Relaxed point defects in InAlSb2 (I-42d)

Each is one defect in a periodic cell, named by the atoms that it adds and removes. Nearby atoms may have rearranged, and its site needn't be the most stable one. Unless it was free, the lattice is the bulk crystal's, which may come from another functional.

One interstitial H atom (Al12HIn12Sb24, charge +1), loosely relaxed in r2SCAN:
49
Lattice="3.1852 -9.5557 -6.3295 3.1852 9.5557 -6.3295 9.5557 -3.1852 6.3295" pbc="T T T"
In 6.384 -3.218 -9.412
Al 9.577 -0.004 -9.427
In 6.343 3.196 -9.423
Sb 7.965 -1.457 -7.865
Sb 4.777 1.461 -7.853
Sb 4.76 -4.912 -7.849
Al 6.384 -6.371 -6.313
In 3.177 -3.159 -6.292
In 9.552 -3.181 -6.288
Al 6.377 0.001 -6.289
In 3.188 3.186 -6.28
In 9.541 3.19 -6.284
Al 6.383 6.341 -6.309
Al 12.67 0.074 -6.234
In 3.485 9.22 -5.954
Sb 7.816 -4.767 -4.717
Sb 4.9 -1.579 -4.713
Sb 11.268 -1.593 -4.701
Sb 7.833 1.593 -4.703
Sb 4.908 4.782 -4.709
Sb 4.953 -7.912 -4.648
Sb 14.15 -4.833 -4.645
In 9.485 6.313 -3.207
In 9.546 -6.34 -3.137
Al 6.355 -3.177 -3.142
Al 12.734 -3.155 -3.108
In 3.197 0.036 -3.142
In 9.546 0 -3.122
Al 6.369 3.185 -3.14
Al 12.713 3.171 -3.135
Sb 10.92 -10.799 -1.757
Sb 1.641 -1.768 -1.6
Sb 7.949 -1.725 -1.555
Sb 7.956 -8.057 -1.544
Sb 4.79 -4.652 -1.549
Sb 11.142 -4.635 -1.55
Sb 4.784 1.73 -1.549
Sb 11.151 1.71 -1.545
Sb 7.946 4.651 -1.544
H 11.998 -11.789 -0.783
Al 9.543 -3.178 0.016
In 6.368 -0.003 0.021
Al 9.555 3.182 -0.008
Sb 11.028 -7.945 1.63
Sb 8.102 -4.779 1.605
Sb 4.619 -1.577 1.594
Sb 11.003 -1.593 1.61
Sb 8.068 1.633 1.584
Al 9.589 0.081 3.12

One interstitial H atom (Al12HIn12Sb24, charge -1), loosely relaxed in r2SCAN:
49
Lattice="3.1852 -9.5557 -6.3295 3.1852 9.5557 -6.3295 9.5557 -3.1852 6.3295" pbc="T T T"
In 6.409 -3.15 -9.454
Sb 4.86 1.391 -7.953
Sb 4.776 -4.856 -7.897
Sb 8.055 -1.503 -7.865
In 9.66 -3.301 -6.352
In 3.27 3.09 -6.371
Al 6.335 -6.388 -6.349
Al 6.412 -0.054 -6.329
In 9.527 3.171 -6.288
Al 6.321 6.334 -6.319
Sb 4.889 -8.008 -4.79
Sb 7.764 -4.742 -4.779
Sb 4.85 -1.57 -4.752
Sb 11.31 -1.62 -4.771
Sb 14.238 -4.775 -4.725
Sb 7.806 1.574 -4.713
Sb 4.897 4.737 -4.716
Al 6.362 -9.567 -3.183
In 3.21 -6.386 -3.203
Al 6.308 -3.173 -3.186
Al 12.745 -3.208 -3.174
In 3.112 0.01 -3.161
In 9.578 -0.029 -3.193
In 9.393 -6.319 -3.112
Al 6.427 3.223 -3.112
In 9.578 6.392 -3.034
Sb 11.301 -10.845 -1.782
Sb 4.759 -4.659 -1.575
Sb 11.112 -4.655 -1.599
Sb 1.548 -1.736 -1.568
Sb 7.929 -1.729 -1.614
Sb 11.215 1.635 -1.605
Sb 4.737 1.739 -1.623
Sb 7.916 -8.125 -1.539
Sb 8.144 4.49 -1.467
Al 9.618 -9.638 -0.087
In 6.232 -0.078 -0.054
In 12.691 -6.375 0.009
Al 9.504 -3.21 -0.03
Al 9.755 2.846 0.288
Sb 11.017 -1.62 1.493
H 10.68 1.604 1.525
Sb 10.99 -8.002 1.571
Sb 8.059 -4.766 1.602
Sb 4.613 -1.67 1.615
Sb 7.77 1.619 1.554
Al 9.906 0.513 2.625
Al 9.544 -6.385 3.136
In 9.445 -3.123 6.234

One interstitial H atom (Al12HIn12Sb24, atomic moments summing to 0.4 μB), loosely relaxed in r2SCAN:
49
Lattice="3.1852 -9.5557 -6.3295 3.1852 9.5557 -6.3295 9.5557 -3.1852 6.3295" pbc="T T T"
In 6.384 -3.227 -9.4
Al 9.588 -0.01 -9.414
In 6.382 3.179 -9.433
Sb 7.971 -1.464 -7.853
Sb 4.782 1.461 -7.855
Sb 4.767 -4.938 -7.838
Al 6.375 -6.396 -6.278
In 3.187 -3.177 -6.288
In 9.561 -3.182 -6.269
Al 6.38 0.003 -6.282
In 3.185 3.175 -6.269
In 9.538 3.197 -6.295
Al 6.365 6.334 -6.315
Al 12.685 0.072 -6.236
In 3.388 9.34 -6.093
Sb 7.826 -4.779 -4.703
Sb 4.907 -1.581 -4.707
Sb 11.29 -1.599 -4.687
Sb 7.84 1.592 -4.692
Sb 4.911 4.772 -4.698
Sb 4.966 -7.961 -4.635
Sb 14.199 -4.838 -4.64
In 9.481 6.36 -3.22
In 9.559 -6.367 -3.126
Al 6.364 -3.182 -3.134
Al 12.755 -3.191 -3.11
In 3.186 0.004 -3.115
In 9.558 -0.005 -3.112
Al 6.376 3.183 -3.124
Al 12.736 3.175 -3.134
Sb 10.787 -10.653 -1.878
Sb 1.639 -1.791 -1.569
Sb 7.959 4.675 -1.553
Sb 7.955 -8.06 -1.518
Sb 4.788 -4.646 -1.54
Sb 11.146 -4.642 -1.536
Sb 7.953 -1.724 -1.541
Sb 4.78 1.726 -1.543
Sb 11.161 1.717 -1.54
H 11.977 -11.843 -0.885
Al 9.545 -3.186 0.035
In 6.365 -0.002 0.04
Al 9.576 3.222 -0.008
Sb 11.039 -7.958 1.641
Sb 8.093 -4.779 1.624
Sb 4.589 -1.584 1.573
Sb 11 -1.598 1.637
Sb 8.09 1.658 1.553
Al 9.56 0.095 3.12
